Relaxed surfaces of Y6SiGe4Te (P21/m)

Miller indices refer to the conventional cell with roughly a = 8.6 Å, b = 4.0 Å, c = 33.6 Å, beta = 90.0°. A slab's termination, or an adsorbate's site, needn't be the most stable one. Unless it was free, the lattice is the bulk crystal's, which may come from another functional.

A (001) slab (16 Ge, 4 Si, 4 Te and 24 Y atoms), relaxed in r2SCAN with the first 32 atoms held:
48
Lattice="4.0228 0 0 0 8.6146 0 0 0 46.0713" pbc="T T F"
Ge 1.006 3.233 12.925
Ge 1.006 7.537 12.918
Y 3.017 1.075 13.47
Y 3.017 5.386 13.496
Y 1.006 3.228 15.87
Y 1.006 7.539 15.873
Ge 3.017 1.076 16.468
Ge 3.017 5.383 16.477
Si 1.006 1.076 18.184
Si 1.006 5.384 18.187
Y 3.017 3.23 18.82
Y 3.017 7.538 18.821
Y 1.006 1.077 21.14
Y 1.006 5.385 21.142
Si 3.017 3.23 21.774
Si 3.017 7.539 21.778
Ge 1.006 3.231 23.485
Ge 1.006 7.538 23.494
Y 3.017 1.075 24.089
Y 3.017 5.387 24.091
Y 1.006 3.229 26.466
Y 1.006 7.54 26.491
Ge 3.017 1.078 27.043
Ge 3.017 5.381 27.037
Ge 1.006 1.087 28.919
Ge 1.006 5.382 28.916
Y 3.017 3.24 29.331
Y 3.017 7.529 29.408
Y 1.006 0.91 32.09
Ge 3.017 7.563 32.22
Te 3.017 3.238 32.312
Y 1.006 5.568 32.284
Te 1.006 5.385 7.459
Ge 1.006 1.078 7.706
Y 3.017 3.06 8.033
Y 3.017 7.71 8.032
Y 1.006 1.077 10.564
Y 1.006 5.383 10.572
Ge 3.017 3.254 11.062
Ge 3.017 7.512 11.059
Te 1.006 1.14 35.215
Ge 1.006 5.466 35.209
Y 3.017 7.439 35.158
Y 3.017 3.483 35.429
Y 1.006 5.357 38.071
Y 1.006 1.384 38.245
Ge 3.017 3.349 38.37
Te 3.017 7.669 38.489

A (210) slab (64 Ge, 16 Si, 16 Te and 96 Y atoms), relaxed in r2SCAN:
192
Lattice="11.7874 0 0 0.177 33.5982 0 0 0 27.0263" pbc="T T F"
Ge 4.302 26.456 7.817
Ge 10.21 26.476 7.829
Y 1.313 27.145 7.944
Y 7.196 27.137 7.947
Y 4.187 29.42 7.947
Y 10.082 29.432 7.948
Ge 1.279 30.123 7.856
Ge 7.171 30.117 7.854
Te 8.666 12.292 8.672
Te 5.814 15.212 8.782
Te 2.927 18.294 8.801
Te 11.783 21.269 8.765
Ge 2.791 12.218 8.865
Ge 11.73 15.211 8.91
Ge 8.835 18.325 8.92
Ge 5.888 21.331 8.922
Y 2.745 15.108 9.028
Y 11.646 18.072 9.03
Ge 2.822 24.746 9.033
Ge 11.647 8.791 9.057
Ge 5.799 8.885 9.082
Y 2.764 9.431 9.073
Y 8.7 9.358 9.145
Y 5.566 12.035 9.052
Y 8.701 21.162 9.055
Ge 8.726 24.77 9.064
Si 5.689 31.689 9.144
Si 11.586 31.696 9.142
Y 5.59 1.098 9.238
Y 11.484 1.098 9.24
Si 2.693 1.788 9.167
Si 8.581 1.783 9.165
Y 11.722 12.301 9.182
Y 8.883 15.418 9.17
Y 5.991 18.4 9.2
Y 5.804 24.135 9.205
Y 3.078 21.405 9.254
Y 11.666 24.242 9.251
Y 2.731 32.397 9.305
Y 8.623 32.397 9.306
Ge 1.217 3.443 10.329
Ge 7.107 3.439 10.332
Ge 10.13 7.091 10.296
Ge 4.242 7.168 10.325
Y 4.165 4.069 10.533
Y 10.062 4.065 10.532
Y 1.264 6.524 10.511
Y 7.146 6.505 10.541
Ge 1.445 26.498 10.783
Ge 7.345 26.496 10.781
Y 4.372 27.077 10.756
Y 10.271 27.11 10.774
Y 1.399 29.424 10.767
Y 7.291 29.423 10.763
Ge 4.354 30.057 10.784
Ge 10.248 30.064 10.787
Y 2.74 12.093 11.818
Y 11.66 15.156 11.836
Y 8.786 18.11 11.851
Y 5.892 21.276 11.869
Y 2.823 1.119 12.031
Y 8.718 1.121 12.03
Si 5.772 1.779 12.041
Si 11.664 1.78 12.042
Ge 2.882 8.984 11.997
Ge 8.756 8.999 12.022
Y 5.826 9.408 12.004
Y 11.692 9.469 11.958
Ge 11.723 12.273 12.018
Te 5.824 12.383 12.026
Ge 8.837 15.21 12.007
Te 2.951 15.267 12.036
Te 11.863 18.331 12.045
Ge 5.96 18.351 12.031
Ge 3.049 21.317 12.05
Y 8.888 12.285 12.063
Y 6.017 15.471 12.081
Y 3.139 18.426 12.115
Te 8.969 21.229 12.08
Y 0.24 21.478 12.127
Y 3.057 24.142 12.099
Y 8.94 24.225 12.107
Ge 6.003 24.591 12.098
Ge 11.888 24.584 12.119
Si 2.998 31.764 12.13
Si 8.89 31.764 12.131
Y 5.945 32.408 12.098
Y 11.839 32.41 12.099
Y 1.487 4.114 13.342
Y 7.382 4.113 13.346
Y 4.445 6.51 13.337
Y 10.329 6.535 13.346
Ge 1.5 7.074 13.346
Ge 4.428 3.515 13.38
Ge 10.324 3.526 13.379
Ge 7.388 7.055 13.371
Ge 1.641 30.072 13.648
Ge 7.536 30.083 13.646
Ge 4.576 26.543 13.656
Ge 10.464 26.525 13.68
Y 1.635 27.063 13.68
Y 7.52 27.088 13.689
Y 4.583 29.485 13.68
Y 10.478 29.485 13.685
Y 0.125 1.188 14.927
Y 6.02 1.19 14.929
Si 3.074 1.834 14.895
Si 8.966 1.835 14.896
Ge 0.077 9.014 14.907
Ge 5.962 9.007 14.928
Y 3.024 9.373 14.919
Y 8.907 9.456 14.927
Y 11.725 12.12 14.899
Te 2.996 12.369 14.946
Y 8.825 15.172 14.911
Y 5.947 18.128 14.946
Ge 8.916 12.281 14.977
Ge 6.004 15.247 14.996
Te 0.101 15.267 14.982
Te 9.014 18.331 14.99
Ge 3.128 18.388 15.019
Te 6.141 21.215 15
Ge 0.241 21.325 15.008
Y 3.076 21.313 14.963
Y 6.139 24.191 15.022
Ge 3.209 24.599 15.004
Ge 9.083 24.614 15.029
Si 0.301 31.818 14.984
Si 6.192 31.819 14.985
Y 3.246 32.478 14.997
Y 9.142 32.48 14.995
Y 0.272 24.129 15.068
Y 6.072 12.322 15.158
Y 3.178 15.488 15.175
Y 0.305 18.442 15.19
Y 9.225 21.505 15.209
Ge 1.717 3.534 16.239
Ge 7.611 3.541 16.242
Ge 4.619 7.102 16.245
Ge 10.52 7.1 16.243
Y 4.674 4.176 16.263
Y 10.565 4.174 16.259
Y 1.694 6.489 16.252
Y 7.592 6.521 16.27
Y 4.819 27.094 16.486
Y 10.7 27.074 16.515
Y 1.903 29.533 16.495
Y 7.8 29.53 16.493
Ge 7.722 26.43 16.701
Ge 1.835 26.507 16.731
Ge 4.857 30.159 16.694
Ge 10.748 30.156 16.697
Y 3.342 1.202 17.721
Y 9.233 1.201 17.721
Y 0.298 9.357 17.775
Y 6.161 9.464 17.821
Y 8.886 12.193 17.772
Y 5.974 15.198 17.827
Y 0.243 21.297 17.844
Y 0.481 32.501 17.786
Y 6.374 32.501 17.789
Si 0.378 1.902 17.884
Si 6.276 1.909 17.883
Y 3.081 18.181 17.856
Y 3.265 24.241 17.881
Ge 6.165 24.713 17.944
Si 3.383 31.815 17.862
Si 9.271 31.81 17.859
Ge 3.239 8.828 17.962
Ge 9.142 8.852 17.993
Y 3.263 12.436 17.971
Y 0.319 15.526 17.996
Y 9.22 18.49 17.999
Y 6.399 21.563 17.974
Y 9.201 24.168 17.953
Ge 0.317 24.807 17.969
Ge 6.077 12.268 18.104
Ge 3.13 15.273 18.107
Ge 0.234 18.387 18.116
Te 9.038 15.304 18.225
Te 6.151 18.386 18.244
Ge 9.173 21.38 18.161
Te 0.181 12.329 18.261
Te 3.298 21.306 18.354
Y 1.883 4.167 19.079
Y 7.778 4.178 19.079
Y 4.769 6.461 19.079
Y 10.652 6.453 19.083
Ge 4.793 3.481 19.172
Ge 10.685 3.475 19.171
Ge 1.754 7.122 19.198
Ge 7.662 7.142 19.209

A (001) slab (16 Ge, 4 Si, 4 Te and 24 Y atoms), relaxed in r2SCAN:
48
Lattice="4.0228 0 0 0 8.6146 0 0 0 46.2257" pbc="T T F"
Te 3.017 7.474 7.64
Ge 3.017 3.173 7.834
Y 1.006 5.127 7.826
Y 1.006 1.175 8.045
Y 3.017 3.041 10.844
Te 1.006 5.389 10.808
Ge 1.006 1.045 10.882
Y 3.017 7.706 10.963
Y 1.006 1.077 13.692
Y 1.006 5.378 13.776
Ge 3.017 3.233 14.159
Ge 3.017 7.527 14.164
Ge 1.006 7.536 16.049
Ge 1.006 3.232 16.053
Y 3.017 1.077 16.602
Y 3.017 5.384 16.629
Y 1.006 3.229 19.002
Y 1.006 7.539 19.002
Ge 3.017 1.077 19.601
Ge 3.017 5.385 19.612
Si 1.006 1.077 21.313
Si 1.006 5.385 21.318
Y 3.017 3.23 21.951
Y 3.017 7.539 21.952
Y 1.006 1.076 24.273
Y 1.006 5.384 24.275
Si 3.017 3.23 24.908
Si 3.017 7.538 24.913
Ge 1.006 3.23 26.614
Ge 1.006 7.538 26.624
Y 3.017 1.075 27.223
Y 3.017 5.386 27.224
Y 1.006 3.231 29.597
Y 1.006 7.538 29.624
Ge 3.017 1.078 30.176
Ge 3.017 5.383 30.172
Ge 1.006 1.088 32.062
Ge 1.006 5.381 32.066
Y 3.017 3.237 32.449
Y 3.017 7.538 32.533
Y 1.006 0.908 35.262
Ge 3.017 7.57 35.344
Te 3.017 3.225 35.418
Y 1.006 5.573 35.381
Y 3.017 7.439 38.18
Y 3.017 3.487 38.4
Ge 1.006 5.441 38.392
Te 1.006 1.141 38.586

A (210) slab (64 Ge, 16 Si, 16 Te and 96 Y atoms), relaxed in r2SCAN with the first 96 atoms held:
192
Lattice="11.7874 0 0 0.177 33.5982 0 0 0 25.8001" pbc="T T F"
Y 5.47 12.087 10.59
Y 2.581 15.135 10.629
Ge 5.6 8.917 10.726
Ge 11.484 8.913 10.718
Y 8.546 9.329 10.724
Y 2.639 9.406 10.711
Ge 2.664 12.217 10.72
Te 8.545 12.309 10.708
Te 5.651 15.242 10.743
Ge 11.546 15.205 10.745
Y 11.48 18.113 10.669
Y 8.582 21.273 10.699
Y 5.592 1.138 10.758
Y 11.486 1.139 10.758
Si 2.646 1.775 10.755
Si 8.539 1.772 10.754
Y 11.62 12.282 10.828
Te 2.763 18.313 10.783
Ge 8.656 18.35 10.782
Te 11.657 21.246 10.819
Ge 5.751 21.338 10.806
Y 5.775 24.149 10.815
Y 11.656 24.226 10.803
Ge 2.815 24.638 10.801
Ge 8.718 24.642 10.809
Si 5.769 31.78 10.772
Si 11.663 31.783 10.772
Y 2.822 32.417 10.769
Y 8.715 32.416 10.769
Y 8.722 15.442 10.858
Y 5.834 18.42 10.898
Y 2.944 21.468 10.937
Ge 1.273 3.498 12.217
Ge 7.167 3.489 12.217
Y 4.218 4.094 12.212
Y 10.115 4.096 12.215
Y 1.274 6.496 12.203
Y 7.165 6.47 12.201
Ge 4.22 7.048 12.199
Ge 10.111 7.042 12.197
Ge 1.449 26.521 12.268
Ge 7.345 26.528 12.27
Y 4.395 27.073 12.264
Y 10.291 27.099 12.266
Y 1.45 29.476 12.255
Y 7.341 29.473 12.252
Ge 4.396 30.071 12.25
Ge 10.289 30.08 12.25
Y 2.724 12.101 13.53
Te 5.799 12.323 13.648
Y 11.622 15.15 13.569
Y 8.734 18.127 13.609
Y 5.836 21.287 13.638
Y 2.846 1.152 13.698
Y 8.741 1.154 13.698
Si 5.793 1.786 13.694
Si 11.688 1.789 13.695
Ge 2.854 8.931 13.666
Ge 8.738 8.928 13.658
Y 5.8 9.343 13.664
Y 11.681 9.42 13.651
Ge 11.705 12.232 13.66
Ge 8.8 15.22 13.685
Te 2.905 15.256 13.683
Te 11.805 18.328 13.723
Ge 5.91 18.364 13.722
Ge 3.005 21.352 13.746
Y 8.91 24.24 13.743
Ge 5.972 24.656 13.749
Ge 11.857 24.652 13.74
Si 3.023 31.794 13.712
Si 8.917 31.798 13.712
Y 5.97 32.43 13.709
Y 11.864 32.432 13.709
Y 8.874 12.297 13.768
Y 5.976 15.456 13.798
Y 3.088 18.434 13.838
Te 8.912 21.26 13.759
Y 3.029 24.164 13.755
Y 0.198 21.482 13.877
Y 4.419 6.485 15.14
Y 10.315 6.51 15.142
Ge 1.474 7.062 15.139
Ge 7.365 7.056 15.137
Ge 4.421 3.504 15.157
Ge 10.314 3.513 15.156
Y 1.472 4.108 15.152
Y 7.369 4.111 15.155
Ge 4.599 26.542 15.21
Ge 10.49 26.536 15.207
Y 1.649 27.088 15.204
Y 7.545 27.113 15.206
Y 4.595 29.488 15.192
Y 10.492 29.49 15.194
Ge 1.65 30.085 15.19
Ge 7.544 30.094 15.19
Te 11.39 12.256 7.418
Te 8.53 15.201 7.531
Te 2.711 21.278 7.525
Ge 5.512 12.182 7.611
Te 5.642 18.309 7.574
Ge 2.654 15.203 7.674
Ge 11.549 18.344 7.71
Ge 8.6 21.354 7.711
Ge 2.57 8.726 7.82
Ge 8.508 8.818 7.821
Y 5.471 9.382 7.832
Y 8.285 12.003 7.756
Y 5.457 15.09 7.751
Y 2.57 18.068 7.782
Y 11.41 21.216 7.824
Si 5.441 1.811 7.915
Si 11.333 1.808 7.913
Y 11.413 9.304 7.87
Y 2.659 12.292 7.905
Y 11.594 15.425 7.918
Y 8.64 24.136 7.923
Y 2.72 24.239 7.946
Ge 5.704 24.767 7.899
Ge 11.625 24.788 7.906
Si 2.669 31.721 7.932
Si 8.562 31.716 7.932
Y 2.438 1.094 7.979
Y 8.331 1.093 7.978
Y 8.707 18.413 7.958
Y 5.78 21.466 8.023
Y 5.561 32.433 7.989
Y 11.454 32.436 7.989
Ge 3.959 3.442 9.144
Ge 9.852 3.436 9.145
Ge 1.053 7.064 9.126
Ge 6.959 7.107 9.117
Ge 4.186 26.458 9.194
Ge 10.076 26.451 9.199
Ge 1.188 30.107 9.181
Ge 7.08 30.095 9.175
Y 1.008 4.072 9.35
Y 6.9 4.076 9.346
Y 3.987 6.484 9.332
Y 9.866 6.455 9.341
Y 1.211 27.092 9.412
Y 7.105 27.054 9.392
Y 4.13 29.468 9.39
Y 10.022 29.468 9.387
Y 0.186 1.166 16.542
Y 6.081 1.166 16.541
Y 11.673 12.172 16.459
Y 8.761 15.167 16.508
Y 5.869 18.153 16.548
Y 3.056 9.35 16.555
Y 8.92 9.45 16.575
Y 3.011 21.232 16.576
Y 6.161 24.253 16.637
Y 3.31 32.443 16.553
Y 9.205 32.443 16.555
Si 3.116 1.86 16.718
Si 9.012 1.866 16.715
Y 6.052 12.412 16.661
Y 3.11 15.496 16.685
Y 0.225 18.46 16.716
Y 9.18 21.466 16.732
Y 0.285 24.166 16.662
Si 0.348 31.745 16.735
Si 6.239 31.748 16.736
Ge 0.115 8.842 16.769
Ge 5.998 8.831 16.76
Ge 8.865 12.25 16.751
Ge 5.92 15.248 16.76
Ge 3.026 18.348 16.794
Ge 3.241 24.796 16.836
Te 2.967 12.323 16.938
Te 11.824 15.277 16.9
Te 8.937 18.343 16.945
Ge 0.165 21.35 16.856
Ge 9.114 24.729 16.853
Te 6.075 21.285 17.045
Y 1.616 6.446 17.946
Y 7.521 6.461 17.941
Ge 1.635 3.43 18.04
Ge 7.531 3.439 18.041
Y 4.621 4.148 17.955
Y 10.515 4.158 17.953
Y 10.637 27.149 18
Y 4.745 27.181 18.013
Y 1.847 29.468 17.995
Y 7.747 29.465 17.992
Ge 4.511 7.136 18.057
Ge 10.419 7.148 18.057
Ge 1.757 26.49 18.129
Ge 7.633 26.466 18.124
Ge 4.761 30.193 18.075
Ge 10.654 30.181 18.073
